Relaxed structures from a DFT study of an adatom of Sb on free-standing monolayer GaS

They can include metastable forms and reference structures, such as a clean host or a free molecule. Learned potentials proposed many of the starting structures, and made any amorphous part.

A slab (Ga72S72Sb, net moment 3 μB), relaxed in r2SCAN+rVV10:
145
Lattice="21.4627 0 0 -10.7314 18.5873 0 0 0 21" pbc="T T F"
S 0 2.065 6.587
S 3.579 2.064 6.582
S 7.155 2.065 6.584
S 10.731 2.065 6.584
S 14.307 2.064 6.582
S 17.886 2.065 6.587
S -1.789 5.163 6.586
S 1.788 5.165 6.582
S 5.366 5.163 6.584
S 8.943 5.163 6.584
S 12.52 5.163 6.584
S 16.098 5.165 6.582
S -3.577 8.261 6.586
S 0 8.261 6.586
S 3.577 8.262 6.584
S 7.154 8.261 6.584
S 10.732 8.261 6.584
S 14.309 8.261 6.584
S -5.365 11.359 6.586
S -1.789 11.359 6.586
S 1.788 11.359 6.586
S 5.365 11.359 6.584
S 8.943 11.359 6.584
S 12.521 11.359 6.584
S -7.154 14.457 6.586
S -3.577 14.457 6.586
S 0 14.457 6.586
S 3.577 14.457 6.586
S 7.152 14.456 6.582
S 10.733 14.456 6.582
S -8.943 17.555 6.586
S -5.366 17.554 6.586
S -1.789 17.554 6.586
S 1.789 17.554 6.586
S 5.366 17.555 6.586
S 8.943 17.555 6.587
Ga 0 0 7.661
Ga 3.577 0 7.66
Ga 7.154 0 7.659
Ga 10.731 0 7.659
Ga 14.309 0 7.66
Ga 17.885 0 7.661
Ga -1.788 3.098 7.661
Ga 1.791 3.099 7.654
Ga 5.366 3.098 7.658
Ga 8.943 3.098 7.658
Ga 12.52 3.098 7.658
Ga 16.094 3.099 7.655
Ga -3.577 6.195 7.66
Ga 0 6.195 7.66
Ga 3.577 6.196 7.658
Ga 7.154 6.196 7.658
Ga 10.731 6.196 7.658
Ga 14.309 6.196 7.658
Ga -5.366 9.294 7.659
Ga -1.789 9.294 7.66
Ga 1.789 9.294 7.659
Ga 5.366 9.294 7.658
Ga 8.943 9.294 7.658
Ga 12.52 9.294 7.658
Ga -7.154 12.391 7.659
Ga -3.577 12.392 7.66
Ga 0 12.392 7.66
Ga 3.577 12.391 7.659
Ga 7.154 12.392 7.658
Ga 10.732 12.392 7.658
Ga -8.943 15.49 7.66
Ga -5.365 15.489 7.66
Ga -1.789 15.489 7.66
Ga 1.788 15.489 7.66
Ga 5.366 15.49 7.66
Ga 8.943 15.486 7.654
Ga 0.001 -0.001 10.098
Ga 3.576 0 10.098
Ga 7.154 0 10.097
Ga 10.731 0 10.097
Ga 14.309 0 10.098
Ga 17.884 -0.001 10.098
Ga -1.789 3.099 10.099
Ga 1.793 3.1 10.091
Ga 5.366 3.098 10.095
Ga 8.943 3.098 10.096
Ga 12.52 3.098 10.095
Ga 16.093 3.1 10.091
Ga -3.577 6.195 10.098
Ga 0 6.195 10.097
Ga 3.577 6.196 10.095
Ga 7.154 6.196 10.095
Ga 10.731 6.196 10.095
Ga 14.309 6.196 10.095
Ga -5.366 9.294 10.097
Ga -1.789 9.293 10.097
Ga 1.789 9.294 10.097
Ga 5.366 9.294 10.096
Ga 8.943 9.293 10.095
Ga 12.52 9.294 10.096
Ga -7.154 12.391 10.097
Ga -3.577 12.391 10.097
Ga 0 12.391 10.097
Ga 3.577 12.391 10.097
Ga 7.154 12.391 10.095
Ga 10.732 12.391 10.095
Ga -8.943 15.49 10.097
Ga -5.366 15.489 10.097
Ga -1.789 15.489 10.097
Ga 1.789 15.489 10.098
Ga 5.366 15.49 10.098
Ga 8.943 15.485 10.091
S 0.005 2.068 11.168
S 3.577 2.066 11.17
S 7.154 2.066 11.17
S 10.731 2.066 11.17
S 14.308 2.066 11.17
S 17.881 2.068 11.168
S -1.788 5.163 11.174
S 1.79 5.163 11.17
S 5.366 5.163 11.169
S 8.943 5.163 11.169
S 12.52 5.163 11.169
S 16.096 5.163 11.17
S -3.577 8.261 11.171
S 0 8.261 11.171
S 3.578 8.261 11.17
S 7.154 8.261 11.169
S 10.731 8.261 11.169
S 14.308 8.261 11.17
S -5.366 11.359 11.171
S -1.789 11.359 11.172
S 1.789 11.359 11.171
S 5.366 11.359 11.17
S 8.943 11.359 11.169
S 12.52 11.359 11.17
S -7.155 14.457 11.171
S -3.577 14.457 11.171
S 0 14.457 11.171
S 3.578 14.457 11.171
S 7.155 14.456 11.17
S 10.731 14.456 11.17
S 8.943 17.549 11.167
S -8.943 17.555 11.174
S -5.366 17.555 11.171
S -1.789 17.555 11.171
S 1.789 17.555 11.171
S 5.366 17.555 11.174
Sb 19.68 1.028 14.418

A slab (Ga72S72Sb, net moment 3 μB), relaxed in rev-vdW-DF2:
145
Lattice="21.6599 0 0 -10.83 18.7581 0 0 0 21" pbc="T T F"
S 0 2.084 6.657
S 3.612 2.082 6.652
S 7.22 2.084 6.653
S 10.83 2.084 6.652
S 14.438 2.082 6.651
S 18.051 2.084 6.656
S -1.805 5.21 6.658
S 1.804 5.214 6.652
S 5.414 5.21 6.653
S 9.025 5.21 6.651
S 12.636 5.21 6.652
S 16.246 5.214 6.652
S -3.609 8.337 6.657
S -0.001 8.337 6.657
S 3.61 8.338 6.653
S 7.22 8.337 6.651
S 10.83 8.337 6.65
S 14.441 8.338 6.653
S -5.414 11.464 6.655
S -1.805 11.463 6.656
S 1.805 11.464 6.654
S 5.414 11.463 6.652
S 9.025 11.464 6.652
S 12.636 11.464 6.653
S -7.22 14.59 6.657
S -3.61 14.59 6.656
S 0 14.59 6.655
S 3.61 14.59 6.655
S 7.217 14.589 6.651
S 10.833 14.589 6.652
S -9.025 17.716 6.658
S -5.416 17.716 6.657
S -1.805 17.715 6.654
S 1.806 17.716 6.656
S 5.416 17.716 6.657
S 9.025 17.717 6.656
Ga 0 0 7.749
Ga 3.61 0 7.75
Ga 7.22 0 7.746
Ga 10.83 0 7.745
Ga 14.44 0 7.748
Ga 18.05 0 7.749
Ga -1.805 3.126 7.749
Ga 1.809 3.129 7.742
Ga 5.416 3.126 7.745
Ga 9.025 3.126 7.743
Ga 12.634 3.126 7.744
Ga 16.241 3.129 7.741
Ga -3.61 6.253 7.749
Ga 0 6.253 7.749
Ga 3.61 6.254 7.745
Ga 7.22 6.253 7.742
Ga 10.83 6.253 7.742
Ga 14.44 6.254 7.744
Ga -5.415 9.379 7.746
Ga -1.805 9.38 7.748
Ga 1.805 9.379 7.746
Ga 5.415 9.379 7.743
Ga 9.025 9.379 7.742
Ga 12.635 9.379 7.743
Ga -7.22 12.505 7.746
Ga -3.61 12.506 7.747
Ga 0 12.506 7.747
Ga 3.61 12.505 7.745
Ga 7.219 12.505 7.744
Ga 10.831 12.505 7.744
Ga -9.025 15.632 7.749
Ga -5.414 15.632 7.748
Ga -1.805 15.632 7.747
Ga 1.805 15.631 7.747
Ga 5.415 15.632 7.748
Ga 9.025 15.628 7.74
Ga 0.002 -0.001 10.211
Ga 3.61 0.001 10.21
Ga 7.22 0 10.207
Ga 10.83 0 10.206
Ga 14.44 0.001 10.208
Ga 18.048 -0.001 10.211
Ga -1.805 3.129 10.211
Ga 1.81 3.129 10.201
Ga 5.415 3.126 10.205
Ga 9.025 3.127 10.204
Ga 12.635 3.126 10.204
Ga 16.24 3.129 10.2
Ga -3.611 6.253 10.209
Ga 0.001 6.252 10.21
Ga 3.61 6.253 10.205
Ga 7.22 6.253 10.202
Ga 10.83 6.253 10.202
Ga 14.44 6.253 10.205
Ga -5.415 9.379 10.206
Ga -1.805 9.38 10.208
Ga 1.806 9.379 10.206
Ga 5.415 9.379 10.204
Ga 9.025 9.379 10.202
Ga 12.635 9.379 10.203
Ga -7.22 12.505 10.206
Ga -3.61 12.506 10.207
Ga 0 12.506 10.207
Ga 3.61 12.505 10.206
Ga 7.22 12.505 10.204
Ga 10.831 12.505 10.205
Ga -9.025 15.631 10.209
Ga -5.415 15.632 10.208
Ga -1.805 15.632 10.207
Ga 1.805 15.631 10.207
Ga 5.416 15.631 10.208
Ga 9.025 15.625 10.199
S 0.006 2.088 11.301
S 3.612 2.086 11.299
S 7.221 2.085 11.297
S 10.829 2.085 11.296
S 14.438 2.086 11.298
S 18.044 2.088 11.3
S -1.805 5.212 11.304
S 1.807 5.211 11.3
S 5.416 5.211 11.295
S 9.025 5.211 11.294
S 12.634 5.211 11.294
S 16.243 5.211 11.299
S -3.61 8.338 11.299
S 0.001 8.338 11.299
S 3.611 8.337 11.297
S 7.221 8.337 11.294
S 10.83 8.337 11.294
S 14.439 8.337 11.296
S -5.415 11.463 11.298
S -1.805 11.464 11.299
S 1.805 11.463 11.298
S 5.415 11.462 11.296
S 9.025 11.462 11.294
S 12.635 11.462 11.296
S -7.22 14.589 11.299
S -3.61 14.589 11.299
S 0 14.59 11.299
S 3.61 14.589 11.298
S 7.221 14.587 11.298
S 10.83 14.587 11.299
S -9.024 17.715 11.304
S -5.414 17.716 11.299
S -1.805 17.716 11.298
S 1.804 17.716 11.298
S 5.414 17.715 11.303
S 9.025 17.709 11.3
Sb 19.859 1.041 14.35

A slab (Ga72S72Sb, charge -1, net moment 2 μB), relaxed in rev-vdW-DF2:
145
Lattice="21.6599 0 0 -10.83 18.7581 0 0 0 21" pbc="T T F"
S -0.01 2.078 6.51
S 3.606 2.086 6.497
S 7.22 2.085 6.498
S 10.834 2.086 6.497
S 14.45 2.078 6.511
S 18.05 2.058 6.472
S -1.801 5.213 6.506
S 1.804 5.206 6.497
S 5.415 5.211 6.496
S 9.025 5.211 6.496
S 12.635 5.206 6.497
S 16.241 5.213 6.507
S -3.61 8.341 6.491
S 0 8.339 6.49
S 3.61 8.337 6.498
S 7.22 8.337 6.496
S 10.83 8.337 6.498
S 14.439 8.339 6.49
S -5.415 11.463 6.495
S -1.805 11.463 6.495
S 1.803 11.462 6.491
S 5.419 11.466 6.497
S 9.021 11.466 6.497
S 12.637 11.461 6.49
S -7.216 14.587 6.491
S -3.61 14.589 6.494
S -0.003 14.588 6.491
S 3.61 14.585 6.507
S 7.22 14.601 6.511
S 10.831 14.584 6.506
S -9.02 17.718 6.506
S -5.412 17.715 6.49
S -1.807 17.715 6.49
S 1.802 17.718 6.507
S 5.439 17.729 6.475
S 9.004 17.728 6.473
Ga 1.784 3.114 7.588
Ga 5.409 3.123 7.586
Ga 9.031 3.123 7.586
Ga 12.656 3.114 7.589
Ga 16.312 3.088 7.558
Ga 19.789 3.088 7.557
Ga -3.61 6.249 7.583
Ga 3.604 6.249 7.586
Ga 10.836 6.249 7.586
Ga -0.003 6.251 7.585
Ga 7.22 6.253 7.586
Ga 14.443 6.251 7.585
Ga -5.414 9.376 7.583
Ga -1.806 9.376 7.583
Ga 1.801 9.381 7.584
Ga 5.415 9.386 7.586
Ga 9.024 9.386 7.586
Ga 12.639 9.381 7.584
Ga -7.222 12.507 7.583
Ga -3.61 12.505 7.584
Ga 0.002 12.507 7.584
Ga 3.61 12.509 7.585
Ga 7.22 12.529 7.589
Ga 10.83 12.509 7.585
Ga -9.028 15.633 7.583
Ga -5.417 15.632 7.583
Ga -1.802 15.633 7.584
Ga 1.809 15.634 7.584
Ga 5.415 15.708 7.559
Ga 9.026 15.707 7.557
Ga 3.677 18.719 7.558
Ga 10.765 18.719 7.557
Ga -7.223 18.756 7.584
Ga -3.61 18.754 7.583
Ga 0.004 18.756 7.585
Ga 18.053 0.002 8.128
Ga 14.472 0.007 10.028
Ga 21.629 0.007 10.026
Ga 1.798 3.123 10.047
Ga 5.411 3.124 10.045
Ga 9.029 3.124 10.045
Ga 12.642 3.123 10.048
Ga 16.256 3.095 10.027
Ga 19.844 3.095 10.027
Ga 18.05 6.247 10.042
Ga 0 6.256 10.04
Ga 3.606 6.25 10.045
Ga 7.22 6.253 10.045
Ga 10.834 6.25 10.045
Ga 14.44 6.256 10.04
Ga -5.414 9.376 10.044
Ga -1.806 9.377 10.044
Ga 1.801 9.381 10.043
Ga 5.415 9.383 10.046
Ga 9.025 9.383 10.046
Ga 12.639 9.381 10.043
Ga -7.222 12.508 10.044
Ga -3.61 12.505 10.043
Ga 0.002 12.508 10.044
Ga 3.607 12.504 10.04
Ga 7.22 12.513 10.048
Ga 10.833 12.504 10.04
Ga -5.418 15.632 10.044
Ga -1.802 15.632 10.044
Ga 1.81 15.635 10.042
Ga 12.63 15.634 10.042
Ga 5.437 15.656 10.028
Ga 9.004 15.654 10.026
Ga -7.217 18.756 10.04
Ga -3.61 18.753 10.043
Ga -0.002 18.756 10.04
S -0.002 2.083 11.142
S 3.611 2.084 11.138
S 7.22 2.083 11.133
S 10.829 2.084 11.138
S 14.441 2.084 11.143
S -1.794 5.214 11.117
S 1.805 5.212 11.138
S 5.415 5.211 11.136
S 9.024 5.211 11.136
S 12.635 5.212 11.138
S 16.234 5.214 11.117
S -3.61 8.339 11.137
S 0.001 8.341 11.137
S 3.609 8.337 11.133
S 7.22 8.336 11.136
S 10.831 8.337 11.133
S 14.439 8.341 11.137
S -5.414 11.464 11.133
S -1.806 11.464 11.133
S 1.802 11.46 11.138
S 5.414 11.462 11.138
S 9.026 11.462 11.138
S 12.638 11.46 11.137
S -7.218 14.589 11.136
S -3.61 14.589 11.133
S -0.002 14.589 11.137
S 3.612 14.578 11.118
S 7.22 14.591 11.143
S 10.828 14.577 11.117
S -9.015 17.723 11.117
S -5.411 17.715 11.137
S -1.809 17.715 11.137
S 1.796 17.724 11.118
S 18.05 2.281 11.307
S 5.245 17.618 11.307
S 9.195 17.618 11.303
Ga 18.051 0 11.893
Sb 7.23 18.752 14.528

A slab (Ga72S72Sb, charge -2, net moment 1 μB), relaxed in r2SCAN+rVV10:
145
Lattice="21.4627 0 0 -10.7314 18.5873 0 0 0 21" pbc="T T F"
S -0.021 2.057 6.443
S 3.567 2.068 6.409
S 7.152 2.066 6.404
S 10.737 2.067 6.402
S 14.323 2.059 6.421
S 17.884 2.051 6.388
S -1.787 5.153 6.44
S 1.783 5.157 6.412
S 5.362 5.165 6.405
S 8.942 5.165 6.402
S 12.522 5.16 6.403
S 16.096 5.16 6.425
S -3.576 8.259 6.409
S -0.001 8.26 6.409
S 3.576 8.263 6.412
S 7.152 8.265 6.407
S 10.73 8.264 6.407
S 14.309 8.262 6.402
S -5.365 11.358 6.408
S -1.787 11.358 6.41
S 1.79 11.361 6.409
S 5.37 11.369 6.415
S 8.936 11.369 6.413
S 12.521 11.359 6.402
S -7.154 14.456 6.405
S -3.576 14.456 6.407
S 0.002 14.456 6.407
S 3.588 14.461 6.443
S 10.725 14.458 6.435
S -8.944 17.559 6.429
S -5.365 17.554 6.399
S -1.789 17.554 6.399
S 1.789 17.557 6.422
S 5.376 17.563 6.388
S 8.936 17.559 6.386
S 7.152 14.482 6.452
Ga 10.741 -0.002 7.479
Ga 19.598 3.047 7.507
Ga 1.757 3.082 7.493
Ga 5.355 3.094 7.477
Ga 8.951 3.094 7.474
Ga 12.55 3.082 7.48
Ga 16.161 3.053 7.488
Ga -0.009 6.187 7.492
Ga 3.566 6.191 7.482
Ga 7.153 6.198 7.476
Ga 10.74 6.192 7.475
Ga 14.316 6.188 7.481
Ga 17.884 6.184 7.495
Ga -5.364 9.287 7.48
Ga -1.791 9.288 7.484
Ga 1.782 9.298 7.483
Ga 5.365 9.307 7.483
Ga 8.942 9.307 7.48
Ga 12.526 9.297 7.476
Ga -7.157 12.395 7.479
Ga -3.576 12.391 7.48
Ga 0.004 12.396 7.483
Ga 3.58 12.403 7.493
Ga 7.153 12.427 7.499
Ga 10.731 12.4 7.487
Ga -5.37 15.491 7.478
Ga -1.783 15.492 7.478
Ga 1.797 15.497 7.493
Ga 12.513 15.495 7.491
Ga 5.371 15.584 7.512
Ga 8.941 15.576 7.501
Ga 10.66 18.55 7.492
Ga -7.161 18.585 7.483
Ga -3.577 18.582 7.474
Ga 3.646 18.556 7.484
Ga 17.888 -0.001 7.989
Ga 16.148 3.034 9.938
Ga 1.764 3.083 9.928
Ga 5.357 3.093 9.914
Ga 8.951 3.094 9.91
Ga 12.543 3.085 9.915
Ga -0.011 6.187 9.924
Ga 3.566 6.191 9.918
Ga 7.153 6.197 9.912
Ga 10.74 6.192 9.911
Ga 14.317 6.188 9.914
Ga 17.884 6.178 9.931
Ga -1.791 9.287 9.922
Ga 1.781 9.297 9.919
Ga 5.365 9.306 9.919
Ga 8.943 9.305 9.916
Ga 12.527 9.295 9.913
Ga 16.099 9.286 9.918
Ga -7.156 12.394 9.918
Ga -3.576 12.391 9.916
Ga 0.003 12.397 9.921
Ga 3.578 12.403 9.925
Ga 7.155 12.422 9.934
Ga 10.735 12.396 9.918
Ga -5.369 15.49 9.916
Ga -1.782 15.492 9.917
Ga 1.801 15.5 9.929
Ga 12.511 15.495 9.926
Ga -7.155 18.582 9.914
Ga -3.575 18.581 9.911
Ga 0.008 18.584 9.911
Ga 3.649 18.58 9.932
Ga 10.67 18.582 9.941
Ga 19.613 3.026 9.96
Ga 8.917 15.55 9.951
Ga 5.396 15.573 9.965
S -0.001 2.062 11.017
S 3.58 2.065 10.991
S 7.155 2.065 10.979
S 10.73 2.067 10.984
S 14.306 2.066 11
S -1.781 5.165 10.988
S 1.789 5.162 10.996
S 5.366 5.164 10.985
S 8.942 5.164 10.981
S 12.517 5.163 10.986
S 16.083 5.166 10.98
S -3.578 8.264 10.995
S 0 8.264 10.995
S 3.576 8.262 10.986
S 7.154 8.26 10.986
S 10.732 8.261 10.981
S 14.306 8.263 10.989
S -5.364 11.358 10.986
S -1.789 11.359 10.988
S 1.784 11.356 10.995
S 5.366 11.36 10.999
S 8.945 11.358 10.995
S 12.527 11.351 10.991
S 3.576 14.447 10.989
S 10.738 14.437 10.983
S -7.147 14.454 10.992
S -3.576 14.456 10.985
S -0.004 14.457 10.994
S 7.156 14.461 11.025
S -8.921 17.561 10.979
S -5.356 17.554 10.989
S -1.793 17.556 10.987
S 1.775 17.566 10.978
S 17.872 2.196 11.198
S 5.224 17.495 11.202
S 9.117 17.46 11.204
Ga 7.204 18.526 12.122
Sb 7.374 18.361 14.614

A slab (Ga72S72Sb, charge -2, net moment 1 μB), relaxed in rev-vdW-DF2:
145
Lattice="21.6599 0 0 -10.83 18.7581 0 0 0 21" pbc="T T F"
S -0.02 2.078 6.389
S 3.601 2.086 6.363
S 7.218 2.085 6.358
S 10.835 2.086 6.356
S 14.454 2.079 6.369
S 18.049 2.064 6.359
S -1.803 5.205 6.391
S 1.8 5.206 6.365
S 5.412 5.212 6.359
S 9.025 5.213 6.356
S 12.638 5.208 6.358
S 16.244 5.212 6.378
S -3.609 8.337 6.365
S -0.001 8.338 6.363
S 3.609 8.34 6.366
S 7.219 8.342 6.361
S 10.83 8.341 6.361
S 14.441 8.339 6.357
S -5.414 11.463 6.363
S -1.804 11.463 6.364
S 1.805 11.464 6.362
S 5.419 11.473 6.369
S 9.02 11.473 6.367
S 12.637 11.464 6.357
S -7.218 14.589 6.361
S -3.609 14.589 6.362
S 0 14.588 6.363
S 3.617 14.591 6.394
S 7.218 14.614 6.402
S 10.827 14.588 6.388
S -9.021 17.718 6.379
S -5.413 17.715 6.353
S -1.807 17.715 6.353
S 1.801 17.716 6.372
S 5.43 17.726 6.357
S 9.013 17.724 6.356
Ga 5.405 3.122 7.448
Ga 9.034 3.122 7.445
Ga 10.84 6.249 7.447
Ga 7.219 6.254 7.447
Ga 12.641 9.383 7.449
Ga 3.674 18.727 7.448
Ga -3.61 18.753 7.446
Ga 1.773 3.11 7.462
Ga 12.667 3.11 7.451
Ga 16.308 3.085 7.455
Ga 19.78 3.079 7.473
Ga -0.009 6.246 7.463
Ga 3.599 6.248 7.452
Ga 14.449 6.246 7.454
Ga 18.048 6.241 7.467
Ga -5.413 9.374 7.453
Ga -1.807 9.374 7.456
Ga 1.799 9.383 7.454
Ga 5.414 9.393 7.454
Ga 9.025 9.393 7.452
Ga -7.223 12.508 7.453
Ga -3.609 12.505 7.452
Ga 0.003 12.509 7.455
Ga 3.611 12.516 7.464
Ga 7.219 12.542 7.469
Ga 10.831 12.514 7.46
Ga -5.419 15.634 7.45
Ga -1.8 15.634 7.451
Ga 1.813 15.64 7.464
Ga 12.628 15.637 7.463
Ga 5.417 15.724 7.477
Ga 9.024 15.717 7.467
Ga 10.762 18.722 7.455
Ga -7.226 18.755 7.454
Ga 0.009 18.755 7.45
Ga 18.05 -0.001 8.045
Ga 1.781 3.111 9.92
Ga 5.407 3.121 9.907
Ga 9.033 3.122 9.904
Ga 12.659 3.113 9.908
Ga 16.295 3.067 9.93
Ga 19.799 3.06 9.949
Ga -0.011 6.245 9.918
Ga 3.6 6.248 9.911
Ga 10.84 6.249 9.906
Ga 14.451 6.246 9.909
Ga 18.048 6.234 9.927
Ga 7.22 6.254 9.906
Ga -5.413 9.373 9.914
Ga -1.807 9.373 9.916
Ga 1.798 9.383 9.913
Ga 5.415 9.392 9.913
Ga 9.026 9.39 9.91
Ga 12.643 9.381 9.909
Ga -7.221 12.508 9.913
Ga -3.609 12.505 9.911
Ga 0.003 12.51 9.916
Ga 3.609 12.516 9.919
Ga 7.222 12.536 9.928
Ga 10.836 12.51 9.914
Ga -5.418 15.633 9.911
Ga -1.799 15.634 9.911
Ga 1.818 15.643 9.924
Ga 12.626 15.639 9.922
Ga 9.002 15.685 9.941
Ga -7.22 18.752 9.908
Ga -3.608 18.752 9.905
Ga 0.007 18.753 9.905
Ga 3.675 18.752 9.92
Ga 10.777 18.755 9.928
Ga 5.444 15.705 9.953
S 0.002 2.083 11.029
S 3.614 2.084 11.001
S 7.221 2.085 10.99
S 10.829 2.086 10.995
S 14.437 2.086 11.013
S -1.795 5.214 11.002
S 1.806 5.21 11.006
S 5.416 5.211 10.995
S 9.024 5.211 10.992
S 12.633 5.21 10.997
S 16.23 5.215 10.996
S -3.611 8.341 11.007
S 0.001 8.341 11.007
S 3.609 8.337 10.997
S 7.22 8.336 10.997
S 10.831 8.337 10.993
S 14.438 8.34 11.002
S -5.413 11.463 10.999
S -1.806 11.464 11.001
S 1.8 11.459 11.008
S 5.415 11.463 11.009
S 9.028 11.461 11.007
S 12.643 11.456 11.005
S -7.213 14.587 11.004
S -3.608 14.589 10.997
S -0.005 14.589 11.006
S 3.607 14.577 11.002
S 7.222 14.591 11.04
S 10.838 14.568 10.998
S -9.001 17.724 10.993
S -5.404 17.715 11.002
S -1.81 17.717 10.999
S 1.789 17.728 10.991
S 18.04 2.224 11.21
S 5.26 17.646 11.21
S 9.21 17.617 11.21
Ga 7.265 18.688 12.132
Sb 7.418 18.487 14.647
